Relaxed structures from a DFT study of Ta on Hf's site in HfZrO4 (P21)

They can include metastable forms and reference structures, such as a clean host or a free molecule. Learned potentials proposed many of the starting structures, and made any amorphous part.

A periodic cell (Hf31O128TaZr32, charge +1), relaxed in r2SCAN:
192
Lattice="10.1016 -10.1551 -0.0009 -10.1016 -10.1551 0.0009 -10.097 0 -10.5312" pbc="T T T"
Hf -13.978 -15.227 -10.361
Hf -8.925 -15.234 -10.361
Hf -13.982 -10.154 -10.357
Hf -8.927 -10.152 -10.359
Ta -19.028 -10.14 -10.352
Hf -3.874 -10.146 -10.361
Hf -13.972 -5.069 -10.359
Hf -8.927 -5.069 -10.361
O -7.918 -1.719 -9.867
O -7.897 -17.042 -9.825
O -12.952 -11.951 -9.832
O -7.897 -11.954 -9.83
O -2.835 -11.942 -9.824
O -12.952 -6.875 -9.828
O -7.897 -6.863 -9.827
O -2.845 -6.872 -9.833
O -0.145 -8.91 -9.386
O -10.296 -13.967 -9.332
O -5.242 -13.956 -9.329
O -15.376 -8.885 -9.329
O -10.301 -8.877 -9.33
O -5.24 -8.877 -9.331
O -10.292 -3.786 -9.325
O -5.246 -3.799 -9.336
O -10.286 -16.52 -9.125
O -5.235 -16.499 -9.135
O -15.34 -11.423 -9.129
O -10.282 -11.423 -9.123
O -5.225 -11.416 -9.13
O -0.153 -11.394 -9.131
O -10.282 -6.333 -9.127
O -5.23 -6.338 -9.127
O -7.984 -19.655 -8.637
O -12.995 -14.525 -8.607
O -7.946 -14.534 -8.609
O -2.889 -14.521 -8.609
O -13.006 -9.45 -8.605
O -7.944 -9.444 -8.607
O -2.872 -9.434 -8.617
O -7.934 -4.336 -8.62
Zr -8.914 -17.755 -8.056
Zr -13.966 -12.686 -8.064
Zr -8.917 -12.687 -8.062
Zr -3.868 -12.682 -8.063
Zr -13.966 -7.606 -8.06
Zr -8.918 -7.604 -8.061
Zr -3.868 -7.6 -8.062
Zr -8.921 -2.526 -8.047
Zr -11.287 -15.224 -7.732
Zr -6.234 -15.22 -7.734
Zr -16.325 -10.152 -7.726
Zr -1.195 -10.154 -7.717
Zr -11.286 -10.145 -7.729
Zr -6.235 -10.145 -7.733
Zr -11.285 -5.066 -7.727
Zr -6.233 -5.062 -7.733
O -7.206 -17.075 -7.2
O -12.259 -11.987 -7.185
O -7.204 -11.99 -7.191
O -2.147 -11.985 -7.19
O -12.259 -6.908 -7.185
O -7.209 -6.902 -7.185
O -2.156 -6.91 -7.187
O -7.205 -1.834 -7.202
O -9.92 -13.961 -6.669
O -4.867 -13.96 -6.671
O -14.971 -8.885 -6.669
O -9.92 -8.881 -6.662
O -4.867 -8.881 -6.671
O 0.174 -8.884 -6.69
O -9.916 -3.8 -6.668
O -4.868 -3.803 -6.668
O -9.9 -16.501 -6.47
O -4.858 -16.497 -6.467
O -14.963 -11.414 -6.468
O -9.906 -11.418 -6.455
O -4.851 -11.421 -6.466
O 0.196 -11.422 -6.461
O -9.906 -6.339 -6.461
O -4.856 -6.34 -6.463
O -7.249 -14.494 -5.97
O -2.2 -14.491 -5.962
O -12.302 -9.412 -5.962
O -7.254 -9.415 -5.961
O -2.201 -9.417 -5.963
O 2.838 -9.411 -5.991
O -7.254 -4.333 -5.966
O -2.2 -4.338 -5.966
Hf -6.223 -17.77 -5.436
Hf -11.273 -12.693 -5.432
Hf -6.221 -12.695 -5.44
Hf -1.172 -12.694 -5.426
Hf -11.274 -7.613 -5.43
Hf -6.223 -7.614 -5.435
Hf -1.175 -7.612 -5.435
Hf -6.222 -2.54 -5.432
Hf -8.928 -15.234 -5.101
Hf -3.878 -15.232 -5.095
Hf -13.977 -10.154 -5.093
Hf -8.929 -10.153 -5.09
Hf -3.879 -10.152 -5.096
Hf 1.173 -10.154 -5.093
Hf -8.926 -5.075 -5.092
Hf -3.876 -5.077 -5.092
O -2.85 -17.031 -4.563
O -7.893 -11.95 -4.564
O -2.85 -11.953 -4.565
O 2.204 -11.952 -4.568
O -7.898 -6.875 -4.554
O -2.852 -6.88 -4.561
O 2.201 -6.878 -4.572
O -2.843 -1.794 -4.56
O -5.245 -13.957 -4.066
O -0.193 -13.958 -4.063
O -5.249 -8.886 -4.068
O -0.197 -8.881 -4.072
O 4.856 -8.881 -4.069
O -5.243 -3.802 -4.062
O -0.19 -3.803 -4.069
O -10.296 -8.878 -4.047
O -5.235 -16.499 -3.862
O -0.179 -16.498 -3.86
O -5.233 -11.418 -3.861
O -0.18 -11.42 -3.858
O 4.875 -11.423 -3.861
O -5.233 -6.347 -3.855
O -0.183 -6.342 -3.865
O -10.271 -11.422 -3.837
O -2.889 -19.605 -3.338
O -7.945 -14.525 -3.348
O -2.894 -14.527 -3.34
O 2.16 -14.529 -3.339
O -2.904 -9.452 -3.336
O -7.939 -9.446 -3.329
O 2.159 -9.447 -3.348
O -2.892 -4.367 -3.341
Zr -3.87 -17.761 -2.798
Zr -8.903 -12.697 -2.805
Zr -3.862 -12.689 -2.797
Zr 1.185 -12.684 -2.794
Zr -8.912 -7.601 -2.8
Zr -3.872 -7.614 -2.792
Zr 1.183 -7.606 -2.8
Zr -3.86 -2.527 -2.795
Zr -6.233 -15.221 -2.467
Zr -1.18 -15.221 -2.467
Zr -6.233 -10.166 -2.493
Zr -11.288 -10.141 -2.463
Zr -1.187 -10.145 -2.466
Zr 3.868 -10.147 -2.467
Zr -6.232 -5.069 -2.465
Zr -1.182 -5.064 -2.47
O -2.149 -17.073 -1.924
O -7.197 -11.996 -1.935
O -2.157 -11.989 -1.921
O 2.898 -11.989 -1.922
O -7.206 -6.926 -1.906
O -2.163 -6.903 -1.923
O 2.892 -6.904 -1.923
O -2.128 -1.827 -1.92
O -4.874 -13.953 -1.397
O 0.184 -13.962 -1.4
O -9.879 -8.908 -1.368
O -4.93 -8.887 -1.395
O 0.175 -8.878 -1.404
O 5.233 -8.882 -1.403
O -4.867 -3.804 -1.403
O 0.178 -3.784 -1.404
O -4.856 -16.493 -1.201
O 0.195 -16.505 -1.2
O -4.861 -11.419 -1.198
O 0.193 -11.418 -1.197
O 5.255 -11.419 -1.198
O -4.855 -6.343 -1.191
O 0.193 -6.333 -1.2
O -9.87 -11.383 -1.138
O -2.202 -14.495 -0.701
O 2.851 -14.5 -0.696
O -7.339 -9.457 -0.658
O -2.22 -9.405 -0.704
O 2.847 -9.412 -0.701
O 7.907 -9.408 -0.703
O -2.199 -4.327 -0.696
O 2.84 -4.319 -0.703
Hf -1.186 -17.76 -0.178
Hf -6.222 -12.688 -0.173
Hf -1.174 -12.693 -0.167
Hf 3.878 -12.691 -0.169
Hf -6.214 -7.588 -0.154
Hf -1.178 -7.609 -0.171
Hf 3.874 -7.611 -0.169
Hf -1.178 -2.538 -0.161

A periodic cell (Hf31O128TaZr32, charge -1, atomic moments summing to 1.6 μB), relaxed in r2SCAN:
192
Lattice="10.1016 -10.1551 -0.0009 -10.1016 -10.1551 0.0009 -10.097 0 -10.5312" pbc="T T T"
Hf -13.969 -15.23 -10.359
Hf -8.916 -15.213 -10.361
Hf -3.873 -10.154 -10.357
Hf -13.972 -10.149 -10.361
Hf -8.923 -10.148 -10.363
Hf -13.974 -5.076 -10.361
Hf -8.924 -5.076 -10.361
Ta -19.049 -10.158 -10.309
O -7.851 -16.954 -9.821
O -12.94 -11.95 -9.83
O -2.869 -11.967 -9.848
O -7.896 -11.945 -9.836
O -12.937 -6.873 -9.831
O -7.893 -6.875 -9.83
O -2.838 -6.875 -9.831
O -7.89 -1.767 -9.818
O -10.294 -13.95 -9.331
O -5.246 -13.957 -9.341
O -15.323 -8.872 -9.33
O -10.29 -8.879 -9.332
O -5.25 -8.877 -9.333
O -0.267 -8.895 -9.269
O -10.294 -3.819 -9.338
O -5.237 -3.801 -9.333
O -0.245 -11.467 -9.163
O -10.269 -16.494 -9.143
O -5.209 -16.494 -9.117
O -15.326 -11.419 -9.128
O -10.279 -11.414 -9.132
O -5.239 -11.419 -9.127
O -10.275 -6.348 -9.125
O -5.225 -6.342 -9.128
O -7.911 -19.553 -8.597
O -12.987 -14.524 -8.607
O -7.938 -14.495 -8.605
O -2.89 -14.528 -8.607
O -2.916 -9.462 -8.597
O -12.982 -9.446 -8.607
O -7.942 -9.446 -8.608
O -7.935 -4.363 -8.614
Zr -8.898 -17.774 -8.093
Zr -13.962 -12.681 -8.065
Zr -8.914 -12.672 -8.064
Zr -3.865 -12.684 -8.071
Zr -13.959 -7.602 -8.06
Zr -8.911 -7.605 -8.063
Zr -3.858 -7.611 -8.067
Zr -8.916 -2.514 -8.081
Zr -11.273 -15.224 -7.736
Zr -6.235 -15.224 -7.736
Zr -16.326 -10.138 -7.736
Zr -11.278 -10.14 -7.732
Zr -6.23 -10.14 -7.731
Zr -1.169 -10.142 -7.731
Zr -11.277 -5.064 -7.735
Zr -6.229 -5.065 -7.736
O -7.201 -17.047 -7.172
O -12.253 -11.981 -7.191
O -7.205 -11.976 -7.188
O -2.162 -11.997 -7.187
O -12.248 -6.907 -7.188
O -7.203 -6.904 -7.191
O -2.151 -6.906 -7.192
O -7.207 -1.819 -7.182
O -9.915 -13.952 -6.671
O -4.867 -13.956 -6.672
O -14.958 -8.873 -6.662
O -9.915 -8.876 -6.667
O -4.869 -8.877 -6.667
O -9.917 -3.799 -6.671
O -4.865 -3.801 -6.673
O 0.197 -8.875 -6.646
O -9.905 -16.486 -6.465
O -4.845 -16.491 -6.46
O -14.945 -11.417 -6.463
O -9.901 -11.414 -6.469
O -4.852 -11.412 -6.466
O 0.199 -11.413 -6.473
O -9.897 -6.337 -6.464
O -4.848 -6.338 -6.465
O -7.251 -14.482 -5.962
O -2.196 -14.492 -5.965
O -12.296 -9.41 -5.964
O -7.251 -9.405 -5.968
O -2.2 -9.405 -5.966
O 2.863 -9.406 -5.955
O -7.246 -4.333 -5.968
O -2.197 -4.334 -5.969
Hf -6.217 -17.762 -5.434
Hf -11.271 -12.687 -5.438
Hf -6.22 -12.684 -5.436
Hf -1.17 -12.689 -5.442
Hf -11.268 -7.607 -5.433
Hf -6.219 -7.608 -5.434
Hf -1.163 -7.609 -5.439
Hf -6.221 -2.529 -5.441
Hf -8.925 -15.226 -5.095
Hf -3.874 -15.225 -5.094
Hf -13.973 -10.147 -5.092
Hf -8.927 -10.146 -5.093
Hf -3.876 -10.147 -5.094
Hf 1.178 -10.141 -5.102
Hf -8.923 -5.069 -5.096
Hf -3.872 -5.072 -5.097
O -2.842 -17.026 -4.563
O -7.897 -11.944 -4.568
O -2.844 -11.949 -4.566
O 2.205 -11.947 -4.57
O -7.893 -6.867 -4.569
O -2.844 -6.87 -4.566
O 2.207 -6.87 -4.56
O -2.85 -1.8 -4.571
O -5.244 -13.954 -4.067
O -0.192 -13.952 -4.07
O -10.296 -8.871 -4.064
O -5.242 -8.87 -4.067
O -0.194 -8.874 -4.059
O 4.861 -8.876 -4.063
O -5.243 -3.797 -4.071
O -0.198 -3.8 -4.068
O -5.224 -16.493 -3.856
O -0.177 -16.491 -3.862
O -10.289 -11.413 -3.879
O -5.225 -11.417 -3.867
O -0.179 -11.413 -3.87
O 4.87 -11.414 -3.864
O -5.227 -6.336 -3.862
O -0.177 -6.34 -3.861
O -2.887 -19.601 -3.344
O -7.94 -14.531 -3.341
O -2.89 -14.521 -3.342
O 2.161 -14.515 -3.348
O -7.95 -9.445 -3.349
O -2.889 -9.446 -3.342
O 2.158 -9.441 -3.343
O -2.891 -4.366 -3.344
Zr -3.857 -17.762 -2.793
Zr -8.922 -12.674 -2.797
Zr -3.869 -12.677 -2.8
Zr 1.186 -12.676 -2.805
Zr -8.917 -7.606 -2.787
Zr -3.868 -7.605 -2.798
Zr 1.186 -7.602 -2.797
Zr -3.865 -2.524 -2.801
Zr -6.232 -15.218 -2.465
Zr -1.18 -15.219 -2.466
Zr -1.179 -10.141 -2.47
Zr 3.869 -10.138 -2.47
Zr -6.231 -5.061 -2.468
Zr -1.184 -5.068 -2.466
Zr -11.268 -10.143 -2.45
Zr -6.249 -10.141 -2.443
O -2.152 -17.054 -1.919
O -7.188 -12.005 -1.928
O -2.154 -11.982 -1.926
O 2.893 -11.976 -1.928
O -7.207 -6.892 -1.928
O -2.153 -6.913 -1.923
O 2.895 -6.905 -1.921
O -2.161 -1.823 -1.923
O -4.863 -13.959 -1.403
O 0.183 -13.949 -1.41
O -9.927 -8.868 -1.397
O -4.849 -8.883 -1.401
O 0.186 -8.88 -1.403
O 5.229 -8.877 -1.404
O -4.866 -3.8 -1.406
O 0.18 -3.815 -1.406
O -4.85 -16.496 -1.195
O 0.206 -16.485 -1.198
O -9.877 -11.435 -1.242
O -4.845 -11.423 -1.194
O 0.199 -11.414 -1.202
O 5.243 -11.413 -1.206
O -4.854 -6.341 -1.2
O 0.198 -6.344 -1.198
O -2.199 -14.485 -0.698
O 2.849 -14.468 -0.712
O -7.241 -9.404 -0.709
O -2.193 -9.415 -0.699
O 2.848 -9.408 -0.701
O 7.886 -9.402 -0.702
O -2.203 -4.341 -0.704
O 2.853 -4.336 -0.695
Hf -1.155 -17.777 -0.165
Hf -6.226 -12.685 -0.17
Hf -1.171 -12.686 -0.173
Hf 3.879 -12.683 -0.175
Hf -6.236 -7.628 -0.171
Hf -1.17 -7.614 -0.17
Hf 3.881 -7.609 -0.171
Hf -1.163 -2.525 -0.178

A periodic cell (Hf31O128TaZr32, charge -3), relaxed in r2SCAN:
192
Lattice="10.1016 -10.1551 -0.0009 -10.1016 -10.1551 0.0009 -10.097 0 -10.5312" pbc="T T T"
Hf -13.985 -15.23 -10.357
Hf -8.937 -15.167 -10.375
Hf -13.972 -10.157 -10.363
Hf -3.875 -10.152 -10.353
Hf -8.916 -10.127 -10.365
Hf -13.958 -5.083 -10.355
Hf -8.895 -4.986 -10.341
Ta -18.527 -10.624 -10.205
O -8.216 -2.573 -10.075
O -7.922 -6.918 -9.876
O -7.886 -16.9 -9.846
O -2.829 -11.957 -9.836
O -12.905 -11.942 -9.822
O -7.888 -11.933 -9.844
O -12.946 -6.876 -9.846
O -2.861 -6.879 -9.838
O -15.352 -8.917 -9.376
O -5.247 -13.964 -9.348
O -10.298 -13.898 -9.324
O -10.288 -8.857 -9.347
O -5.262 -8.879 -9.346
O -10.401 -3.804 -9.269
O -5.265 -3.836 -9.286
O -10.275 -16.401 -9.152
O -0.12 -11.362 -9.183
O -0.413 -8.729 -9.174
O -5.234 -16.515 -9.119
O -15.219 -11.5 -9.13
O -10.259 -11.383 -9.135
O -5.23 -11.43 -9.129
O -5.234 -6.356 -9.125
O -10.292 -6.327 -9.146
O -7.966 -19.385 -8.836
O -12.989 -14.536 -8.608
O -7.94 -14.468 -8.609
O -2.926 -14.548 -8.587
O -2.956 -9.497 -8.574
O -12.976 -9.444 -8.622
O -7.939 -9.447 -8.611
O -8.025 -4.593 -8.499
Zr -8.972 -17.719 -8.141
Zr -8.911 -12.65 -8.066
Zr -3.847 -12.686 -8.068
Zr -14.003 -7.652 -8.056
Zr -8.905 -7.567 -8.093
Zr -3.852 -7.613 -8.074
Zr -8.909 -2.569 -8.094
Zr -13.941 -12.704 -8.023
Zr -16.582 -10.402 -7.937
Zr -1.139 -10.106 -7.77
Zr -11.274 -15.192 -7.723
Zr -6.245 -15.226 -7.747
Zr -11.272 -10.124 -7.743
Zr -6.222 -10.131 -7.741
Zr -11.289 -5.062 -7.724
Zr -6.23 -5.08 -7.7
O -7.238 -17.047 -7.201
O -12.224 -11.984 -7.191
O -7.199 -11.967 -7.187
O -2.136 -12.001 -7.208
O -7.173 -6.969 -7.202
O -12.274 -6.922 -7.202
O -2.159 -6.881 -7.188
O -7.081 -2.153 -7.249
O -4.882 -13.951 -6.678
O -9.903 -13.933 -6.664
O -9.903 -8.866 -6.703
O -4.864 -8.881 -6.668
O -14.914 -8.86 -6.629
O 0.221 -8.854 -6.646
O -9.924 -3.805 -6.607
O -4.819 -3.837 -6.626
O -9.924 -16.461 -6.465
O -4.884 -16.482 -6.473
O -14.949 -11.449 -6.462
O -9.888 -11.401 -6.469
O -4.839 -11.414 -6.47
O 0.2 -11.394 -6.474
O -4.844 -6.356 -6.456
O -9.909 -6.338 -6.472
O 2.833 -9.493 -6.079
O -7.252 -14.477 -5.964
O -2.218 -14.479 -5.965
O -12.28 -9.432 -5.971
O -7.23 -9.425 -5.968
O -2.19 -9.39 -5.978
O -2.185 -4.32 -5.955
O -7.198 -4.431 -5.894
Hf -6.23 -17.823 -5.516
Hf -11.276 -7.615 -5.453
Hf -11.259 -12.67 -5.427
Hf -6.217 -12.679 -5.443
Hf -1.16 -12.679 -5.449
Hf -6.225 -7.613 -5.433
Hf -1.16 -7.599 -5.444
Hf -6.185 -2.567 -5.417
Hf -8.915 -15.222 -5.09
Hf -3.891 -15.231 -5.101
Hf -14.012 -10.138 -5.139
Hf -8.914 -10.133 -5.108
Hf -3.862 -10.14 -5.107
Hf 1.171 -10.133 -5.121
Hf -8.935 -5.075 -5.085
Hf -3.863 -5.079 -5.09
O -2.844 -17.02 -4.583
O 2.209 -11.964 -4.611
O -7.893 -11.949 -4.558
O -2.844 -11.933 -4.574
O -7.907 -6.885 -4.581
O -2.837 -6.875 -4.563
O 2.198 -6.891 -4.595
O -2.838 -1.8 -4.567
O -5.247 -13.946 -4.071
O -10.279 -8.875 -4.124
O -5.235 -8.875 -4.069
O -0.203 -8.863 -4.061
O 4.823 -8.893 -4.074
O -0.185 -3.786 -4.059
O -0.205 -13.942 -4.046
O -5.221 -3.808 -4.041
O -5.221 -16.506 -3.879
O -0.185 -16.49 -3.858
O -10.281 -11.401 -3.875
O -5.239 -11.414 -3.872
O -0.173 -11.404 -3.874
O 4.888 -11.419 -3.857
O -5.22 -6.339 -3.854
O -0.173 -6.325 -3.861
O -2.894 -19.579 -3.368
O 2.16 -9.452 -3.372
O -7.936 -9.441 -3.363
O -7.94 -14.523 -3.328
O -2.905 -14.513 -3.345
O 2.154 -14.511 -3.335
O -2.889 -9.438 -3.348
O -2.877 -4.365 -3.341
Zr -3.866 -17.757 -2.81
Zr -3.872 -12.667 -2.796
Zr 1.189 -12.667 -2.817
Zr -8.928 -12.646 -2.79
Zr -8.923 -7.609 -2.783
Zr -3.865 -7.599 -2.789
Zr 1.196 -7.592 -2.81
Zr -3.837 -2.518 -2.793
Zr -6.217 -15.232 -2.473
Zr -1.192 -15.207 -2.461
Zr -11.278 -10.117 -2.468
Zr -6.228 -10.128 -2.453
Zr -1.175 -10.123 -2.469
Zr 3.875 -10.131 -2.48
Zr -6.23 -5.057 -2.459
Zr -1.169 -5.049 -2.449
O 2.93 -6.965 -1.974
O -2.199 -17.005 -1.927
O -2.148 -11.968 -1.938
O 2.901 -11.975 -1.943
O -7.233 -11.946 -1.877
O -7.207 -6.871 -1.935
O -2.146 -6.893 -1.927
O -2.131 -1.825 -1.912
O -10.084 -8.755 -1.532
O -4.862 -13.929 -1.393
O 0.179 -13.92 -1.408
O -4.875 -8.866 -1.419
O 0.19 -8.855 -1.411
O 5.232 -8.877 -1.414
O -4.857 -3.795 -1.405
O 0.178 -3.779 -1.398
O -4.846 -16.491 -1.205
O 0.196 -16.444 -1.197
O -9.848 -11.374 -1.215
O -4.832 -11.394 -1.229
O 0.206 -11.387 -1.211
O 5.256 -11.414 -1.203
O -4.864 -6.336 -1.189
O 0.219 -6.302 -1.197
O -7.323 -9.316 -0.787
O -2.206 -14.464 -0.691
O 2.85 -14.447 -0.716
O -2.198 -9.397 -0.711
O 2.856 -9.419 -0.714
O 7.863 -9.405 -0.702
O 2.949 -4.519 -0.701
O -2.199 -4.325 -0.697
Hf -1.161 -17.784 -0.183
Hf -1.168 -12.661 -0.179
Hf 3.886 -12.682 -0.177
Hf -6.265 -7.611 -0.157
Hf -1.158 -7.577 -0.167
Hf 3.873 -7.598 -0.184
Hf -1.112 -2.478 -0.162
Hf -6.24 -12.681 -0.112

A periodic cell (Hf31O128TaZr32, atomic moments summing to 0.8 μB), relaxed in r2SCAN:
192
Lattice="10.1016 -10.1551 -0.0009 -10.1016 -10.1551 0.0009 -10.097 0 -10.5312" pbc="T T T"
Hf -13.975 -15.229 -10.361
Hf -8.921 -15.223 -10.362
Hf -13.981 -10.153 -10.358
Hf -8.927 -10.148 -10.361
Hf -3.875 -10.148 -10.359
Hf -13.972 -5.072 -10.361
Hf -8.927 -5.069 -10.361
Ta -19.034 -10.137 -10.33
O -7.87 -16.996 -9.823
O -12.945 -11.95 -9.831
O -7.896 -11.947 -9.833
O -2.837 -11.948 -9.83
O -12.947 -6.874 -9.83
O -7.898 -6.868 -9.83
O -2.844 -6.875 -9.832
O -7.879 -1.743 -9.826
O -10.295 -13.958 -9.332
O -5.243 -13.957 -9.336
O -15.368 -8.885 -9.33
O -10.298 -8.875 -9.331
O -5.25 -8.877 -9.334
O -0.241 -8.905 -9.308
O -10.295 -3.791 -9.33
O -5.241 -3.801 -9.334
O -10.277 -16.506 -9.136
O -5.222 -16.499 -9.13
O -15.324 -11.421 -9.122
O -10.282 -11.416 -9.128
O -5.229 -11.419 -9.129
O -0.158 -11.402 -9.139
O -10.281 -6.335 -9.127
O -5.23 -6.34 -9.127
O -7.983 -19.637 -8.603
O -12.992 -14.526 -8.608
O -7.943 -14.512 -8.608
O -2.891 -14.523 -8.609
O -2.907 -9.45 -8.601
O -13 -9.445 -8.607
O -7.945 -9.443 -8.608
O -7.936 -4.351 -8.616
Zr -8.917 -17.774 -8.084
Zr -13.964 -12.685 -8.063
Zr -8.917 -12.678 -8.064
Zr -3.866 -12.684 -8.066
Zr -13.967 -7.606 -8.061
Zr -8.917 -7.603 -8.063
Zr -3.868 -7.605 -8.064
Zr -8.909 -2.522 -8.062
Zr -11.281 -15.224 -7.733
Zr -6.238 -15.227 -7.738
Zr -16.332 -10.154 -7.731
Zr -11.285 -10.142 -7.732
Zr -6.234 -10.143 -7.733
Zr -1.191 -10.14 -7.722
Zr -11.283 -5.062 -7.731
Zr -6.23 -5.063 -7.733
O -7.21 -17.071 -7.193
O -12.257 -11.982 -7.187
O -7.206 -11.983 -7.19
O -2.151 -11.991 -7.193
O -12.259 -6.905 -7.188
O -7.208 -6.902 -7.189
O -2.155 -6.908 -7.19
O -7.2 -1.839 -7.185
O -9.919 -13.956 -6.67
O -4.87 -13.961 -6.674
O -14.97 -8.882 -6.668
O -9.921 -8.877 -6.667
O -4.872 -8.879 -6.669
O 0.181 -8.878 -6.661
O -9.915 -3.8 -6.67
O -4.866 -3.803 -6.667
O -9.904 -16.493 -6.47
O -4.857 -16.497 -6.465
O -14.958 -11.415 -6.463
O -9.906 -11.415 -6.464
O -4.853 -11.418 -6.466
O 0.199 -11.417 -6.467
O -9.905 -6.338 -6.464
O -4.854 -6.339 -6.464
O -7.252 -14.492 -5.968
O -2.2 -14.49 -5.965
O -12.303 -9.41 -5.965
O -7.254 -9.41 -5.967
O -2.205 -9.408 -5.963
O 2.847 -9.414 -5.974
O -7.25 -4.336 -5.965
O -2.199 -4.335 -5.967
Hf -6.226 -17.769 -5.439
Hf -11.272 -12.688 -5.435
Hf -6.223 -12.691 -5.438
Hf -1.171 -12.69 -5.435
Hf -11.274 -7.609 -5.434
Hf -6.224 -7.611 -5.435
Hf -1.169 -7.608 -5.436
Hf -6.221 -2.536 -5.431
Hf -8.929 -15.228 -5.097
Hf -3.879 -15.229 -5.097
Hf -13.978 -10.149 -5.093
Hf -8.93 -10.148 -5.094
Hf -3.882 -10.15 -5.094
Hf 1.171 -10.148 -5.096
Hf -8.926 -5.072 -5.094
Hf -3.874 -5.075 -5.094
O -2.849 -17.028 -4.565
O -2.847 -11.95 -4.567
O -7.897 -11.947 -4.567
O 2.203 -11.949 -4.567
O -7.898 -6.871 -4.563
O -2.85 -6.874 -4.562
O 2.2 -6.875 -4.568
O -2.848 -1.796 -4.565
O -5.246 -13.956 -4.069
O -0.193 -13.955 -4.067
O -10.3 -8.874 -4.059
O -5.247 -8.876 -4.067
O -0.199 -8.876 -4.063
O 4.854 -8.879 -4.068
O -5.242 -3.8 -4.064
O -0.196 -3.799 -4.067
O -5.233 -16.497 -3.861
O -0.18 -16.494 -3.862
O -10.282 -11.415 -3.86
O -5.231 -11.418 -3.864
O -0.181 -11.416 -3.863
O 4.872 -11.419 -3.86
O -5.232 -6.341 -3.858
O -0.182 -6.338 -3.863
O -2.892 -19.602 -3.342
O -7.945 -14.525 -3.344
O -2.893 -14.525 -3.344
O 2.16 -14.522 -3.343
O -7.95 -9.446 -3.343
O -2.899 -9.448 -3.338
O 2.157 -9.444 -3.345
O -2.891 -4.365 -3.342
Zr -3.867 -17.761 -2.797
Zr -8.915 -12.68 -2.798
Zr -3.867 -12.684 -2.799
Zr 1.184 -12.679 -2.799
Zr -8.917 -7.603 -2.794
Zr -3.871 -7.609 -2.795
Zr 1.182 -7.603 -2.799
Zr -3.861 -2.525 -2.796
Zr -6.235 -15.219 -2.468
Zr -1.182 -15.22 -2.466
Zr -6.244 -10.155 -2.465
Zr -11.28 -10.138 -2.46
Zr -1.186 -10.142 -2.466
Zr 3.866 -10.142 -2.468
Zr -6.233 -5.063 -2.466
Zr -1.184 -5.062 -2.467
O -2.153 -17.065 -1.922
O -7.196 -12.002 -1.931
O -2.156 -11.986 -1.924
O 2.895 -11.982 -1.925
O -7.208 -6.908 -1.918
O -2.161 -6.904 -1.923
O 2.892 -6.905 -1.924
O -2.142 -1.825 -1.921
O -4.867 -13.96 -1.404
O 0.183 -13.955 -1.406
O -9.909 -8.879 -1.386
O -4.89 -8.885 -1.395
O 0.178 -8.877 -1.403
O 5.229 -8.88 -1.404
O -4.866 -3.802 -1.404
O 0.178 -3.793 -1.403
O -4.855 -16.496 -1.199
O 0.199 -16.493 -1.199
O -9.878 -11.39 -1.194
O -4.851 -11.423 -1.196
O 0.195 -11.415 -1.199
O 5.25 -11.417 -1.199
O -4.858 -6.341 -1.195
O 0.193 -6.334 -1.199
O -2.202 -14.49 -0.7
O 2.849 -14.483 -0.705
O -7.295 -9.445 -0.698
O -2.21 -9.409 -0.7
O 2.845 -9.41 -0.702
O 7.894 -9.406 -0.703
O -2.2 -4.326 -0.698
O 2.846 -4.33 -0.699
Hf -1.172 -17.768 -0.17
Hf -6.226 -12.688 -0.17
Hf -1.174 -12.69 -0.171
Hf 3.878 -12.687 -0.172
Hf -6.225 -7.608 -0.169
Hf -1.176 -7.61 -0.171
Hf 3.874 -7.609 -0.171
Hf -1.165 -2.524 -0.17
